Relaxed structures from a DFT study of the reaction N-H* + HfCl4 → N-HfCl3* + HCl (first ligand exchange) on β-Si3N4(0001) with 6.0 NH2 and 6.0 NH per nm²

They can include metastable forms and reference structures, such as a clean host or a free molecule. Learned potentials proposed many of the starting structures, and made any amorphous part.

A slab (Cl3H44HfN69Si45), relaxed in r2SCAN+rVV10 with the first 60 atoms held:
162
Lattice="13.1581 0 0 -6.5791 11.3953 0 0 0 25" pbc="T T F"
H 10.907 0.976 6
H 6.859 1.361 6
H 1.971 1.461 6
H 4.328 4.775 6
H 0.28 5.159 6
H 8.55 5.26 6
H -2.251 8.573 6
H 6.859 8.958 6
H 1.971 9.058 6
H 4.546 1.866 6.36
H -0.657 2.727 6.36
H 9.268 3.005 6.359
H -2.033 5.664 6.36
H 5.922 6.525 6.36
H 2.69 6.803 6.359
H 4.546 9.463 6.36
H -0.657 10.323 6.36
H -3.89 10.602 6.359
N 8.772 0 7.197
Si 10.487 0.212 7.197
Si 7.731 1.378 7.197
Si 1.52 2.207 7.197
N -0.203 2.392 7.197
N 4.609 2.426 7.197
N 8.752 2.779 7.197
N 2.193 3.798 7.197
Si 3.908 4.011 7.197
Si 1.152 5.177 7.197
Si 8.099 6.006 7.197
N -1.97 6.225 7.197
N 6.376 6.19 7.197
N 2.173 6.577 7.197
N -4.386 7.597 7.197
Si -2.672 7.809 7.197
Si 7.731 8.975 7.197
Si 1.52 9.804 7.197
N -0.203 9.989 7.197
N 4.609 10.023 7.197
N -4.406 10.375 7.197
N 4.386 0 8.649
N 10.985 1.02 8.649
N 1.97 1.372 8.649
N 6.782 1.406 8.649
Si 5.059 1.591 8.649
Si -1.152 2.42 8.649
Si 9.251 3.586 8.649
N -2.193 3.798 8.649
N 4.406 4.818 8.649
N 0.203 5.205 8.649
N 8.549 5.171 8.649
Si -1.52 5.39 8.649
Si 5.427 6.218 8.649
Si 2.672 7.384 8.649
N 4.386 7.597 8.649
N -2.173 8.617 8.649
N 1.97 8.969 8.649
N 6.782 9.003 8.649
Si 5.059 9.188 8.649
Si -1.152 10.017 8.649
Si -3.908 11.183 8.649
N 8.772 0.003 10.112
Si 10.493 0.202 10.1
Si 7.737 1.389 10.095
Si 1.503 2.21 10.103
N -0.223 2.402 10.096
N 4.614 2.414 10.093
N 8.753 2.795 10.102
N 2.191 3.799 10.124
Si 3.91 4 10.102
Si 1.155 5.185 10.104
Si 8.088 6.005 10.104
N -1.96 6.215 10.101
N 6.363 6.186 10.095
N 2.188 6.579 10.091
N -4.381 7.595 10.125
Si -2.663 7.803 10.1
Si 7.741 8.982 10.1
Si 1.506 9.81 10.08
N -0.218 9.993 10.107
N 4.622 10.011 10.098
N -4.401 10.389 10.098
N 10.988 1.01 11.548
N 6.78 1.395 11.543
Si 2.684 7.385 11.546
N 2.007 8.969 11.503
Si 5.086 9.174 11.55
N 1.948 1.387 11.559
Si 5.062 1.584 11.553
Si -1.175 2.42 11.555
Si 9.227 3.598 11.576
N 4.415 4.793 11.558
N 0.214 5.219 11.56
N 8.528 5.177 11.563
Si -1.505 5.396 11.571
Si 5.426 6.194 11.56
N -2.181 8.624 11.55
N 6.802 8.997 11.554
Si -1.145 10.015 11.599
Si -3.916 11.209 11.553
N 4.381 0.002 11.652
N 10.948 3.808 11.67
N 4.399 7.586 11.654
N -0.182 2.414 12.938
N 6.424 6.2 12.947
N 2.165 6.547 12.944
Si 1.549 9.817 12.913
N 4.602 10.06 12.931
N -4.429 10.337 12.932
Si 10.499 0.231 13.016
Si 7.717 1.313 12.988
Si 1.509 2.224 13.022
N 4.555 2.438 12.951
N 8.698 2.719 12.962
Si 3.895 4.022 13.023
Si 1.14 5.171 13.031
Si 8.119 6.005 13.03
N -1.988 6.291 12.956
Si -2.698 7.84 12.988
Si 7.718 8.966 13.025
N -0.147 9.967 12.981
N 2.22 11.382 13.088
N 2.191 3.805 13.156
N 8.764 7.602 13.157
H 4.083 1.801 13.595
H 9.455 2.671 13.645
H -0.531 3.064 13.641
H 2.922 6.484 13.626
H -2.363 5.66 13.663
H 6.051 6.829 13.653
H 4.433 9.447 13.718
H -3.919 10.636 13.755
N 6.711 1.094 14.416
N 2.014 1.427 14.449
H 5.884 1.684 14.408
N 4.322 4.928 14.428
N 0.166 5.08 14.449
N 8.701 5.203 14.437
N 10.856 1.098 14.453
H 1.647 8.072 14.528
N -2.191 8.688 14.464
N 6.761 8.921 14.463
N 1.766 9.078 14.471
H 8.391 4.263 14.629
H 5.304 5.075 14.611
H 11.807 1.337 14.686
H -0.379 5.888 14.714
H 6.229 9.742 14.71
H 1.602 0.565 14.764
H -2.979 9.166 14.892
H 2.451 9.402 15.14
Hf -0.344 10.108 15.07
H 2.332 1.978 15.23
H -1.936 7.972 15.151
H 10.312 0.841 15.268
H 7.23 1.296 15.271
H 3.84 4.648 15.272
H 0.666 4.74 15.26
H 8.746 5.757 15.28
H 7.239 8.554 15.276
Cl -2.242 11.266 16.066
Cl -0.25 8.112 16.578
Cl 1.275 11.053 16.757

A slab (Cl3H44HfN69Si45), relaxed in r2SCAN+rVV10 with the first 60 atoms held:
162
Lattice="13.1581 0 0 -6.5791 11.3953 0 0 0 25" pbc="T T F"
H 10.907 0.976 6
H 6.859 1.361 6
H 1.971 1.461 6
H 4.328 4.775 6
H 0.28 5.159 6
H 8.55 5.26 6
H -2.251 8.573 6
H 6.859 8.958 6
H 1.971 9.058 6
H 4.546 1.866 6.36
H -0.657 2.727 6.36
H 9.269 3.005 6.359
H -2.033 5.664 6.36
H 5.922 6.525 6.36
H 2.689 6.803 6.359
H 4.546 9.463 6.36
H -0.657 10.323 6.36
H -3.89 10.602 6.359
N 8.772 0 7.197
Si 10.487 0.212 7.197
Si 7.731 1.379 7.197
Si 1.52 2.207 7.197
N -0.203 2.392 7.197
N 4.609 2.426 7.197
N 8.752 2.779 7.197
N 2.193 3.798 7.197
Si 3.908 4.011 7.197
Si 1.152 5.177 7.197
Si 8.099 6.006 7.197
N -1.97 6.225 7.197
N 6.376 6.191 7.197
N 2.173 6.577 7.197
N -4.386 7.597 7.197
Si -2.672 7.809 7.197
Si 7.731 8.975 7.197
Si 1.52 9.804 7.197
N -0.203 9.989 7.197
N 4.609 10.023 7.197
N -4.406 10.375 7.197
N 4.386 0 8.649
N 10.985 1.02 8.649
N 1.97 1.372 8.649
N 6.783 1.406 8.649
Si 5.059 1.591 8.649
Si -1.152 2.42 8.649
Si 9.251 3.586 8.649
N -2.193 3.799 8.649
N 4.406 4.818 8.649
N 0.203 5.205 8.649
N 8.549 5.171 8.649
Si -1.52 5.389 8.649
Si 5.427 6.218 8.649
Si 2.672 7.384 8.649
N 4.386 7.597 8.649
N -2.173 8.617 8.649
N 1.97 8.969 8.649
N 6.782 9.003 8.649
Si 5.059 9.188 8.649
Si -1.152 10.017 8.649
Si -3.908 11.183 8.649
N 8.775 0.001 10.128
Si 10.494 0.197 10.088
Si 7.74 1.387 10.088
Si 1.508 2.211 10.102
N -0.219 2.397 10.096
N 4.612 2.414 10.092
N 8.757 2.794 10.106
N 2.191 3.801 10.122
Si 3.91 4.002 10.103
Si 1.157 5.189 10.105
Si 8.085 6.008 10.104
N -1.961 6.21 10.097
N 6.36 6.185 10.096
N 2.177 6.594 10.099
N -4.387 7.596 10.117
Si -2.669 7.795 10.102
Si 7.74 8.985 10.101
Si 1.511 9.804 10.1
N -0.216 9.989 10.098
N 4.622 10.01 10.095
N -4.403 10.391 10.095
N 10.986 1.019 11.534
N 6.777 1.385 11.525
N 1.992 8.991 11.547
Si 5.085 9.164 11.547
Si -1.176 10 11.547
N 1.953 1.385 11.556
Si 5.055 1.586 11.553
Si -1.155 2.422 11.561
Si 9.236 3.616 11.568
N 4.402 4.799 11.556
N 0.217 5.208 11.559
N 8.542 5.192 11.561
Si -1.5 5.389 11.563
Si 5.418 6.193 11.561
Si 2.668 7.399 11.564
N -2.189 8.604 11.555
N 6.8 9.005 11.553
Si -3.926 11.202 11.558
N 10.957 3.801 11.669
N 4.389 7.586 11.653
N -2.205 11.392 11.652
N 4.59 2.459 12.943
N 8.672 2.754 12.947
N 6.424 6.19 12.941
N -1.994 6.266 12.943
N -0.15 9.97 12.91
N 4.594 10.044 12.926
N -4.434 10.332 12.94
Si 10.505 0.204 12.956
Si 7.695 1.365 12.967
Si 1.535 2.211 13.029
N -0.168 2.387 12.952
Si 3.901 4.028 13.031
Si 1.14 5.17 13.034
Si 8.118 6.012 13.036
N 2.132 6.566 12.957
Si -2.684 7.825 13.026
Si 7.711 8.957 13.031
Si 1.538 9.774 13.024
N 8.783 0.022 13.132
N 2.193 3.803 13.168
N -4.386 7.605 13.166
H -2.361 5.631 13.649
H 6.058 6.826 13.647
H 4.207 9.438 13.647
H 4.204 1.843 13.656
H -0.514 3.025 13.667
H 2.843 6.581 13.687
H -3.724 10.381 13.664
H 9.16 2.997 13.801
H -0.671 10.025 13.776
N 2.111 1.392 14.436
N 4.322 4.928 14.437
N 0.146 5.063 14.44
N 6.74 8.855 14.445
H 6.057 0.578 14.498
N 6.895 1.146 14.51
N 8.684 5.23 14.462
N -2.219 8.683 14.46
H 1.727 0.48 14.641
N 10.848 0.792 14.555
H 5.299 5.09 14.632
H -0.483 5.827 14.637
N 2.065 9.376 14.576
H 6.053 9.549 14.692
H 10.693 1.761 14.81
H 8.281 4.383 14.837
H -1.298 8.538 14.852
H 11.738 0.512 14.95
H 1.885 8.494 15.036
H 6.697 1.977 15.055
H 8.918 5.85 15.225
H -2.895 8.659 15.211
H 2.129 1.961 15.271
H 3.826 4.669 15.278
H 0.63 4.775 15.279
H 7.167 8.456 15.267
Hf 2.182 11.241 15.581
Cl 8.938 2.281 16.376
Cl 0.339 10.655 17.003
Cl 3.826 10.408 17.108
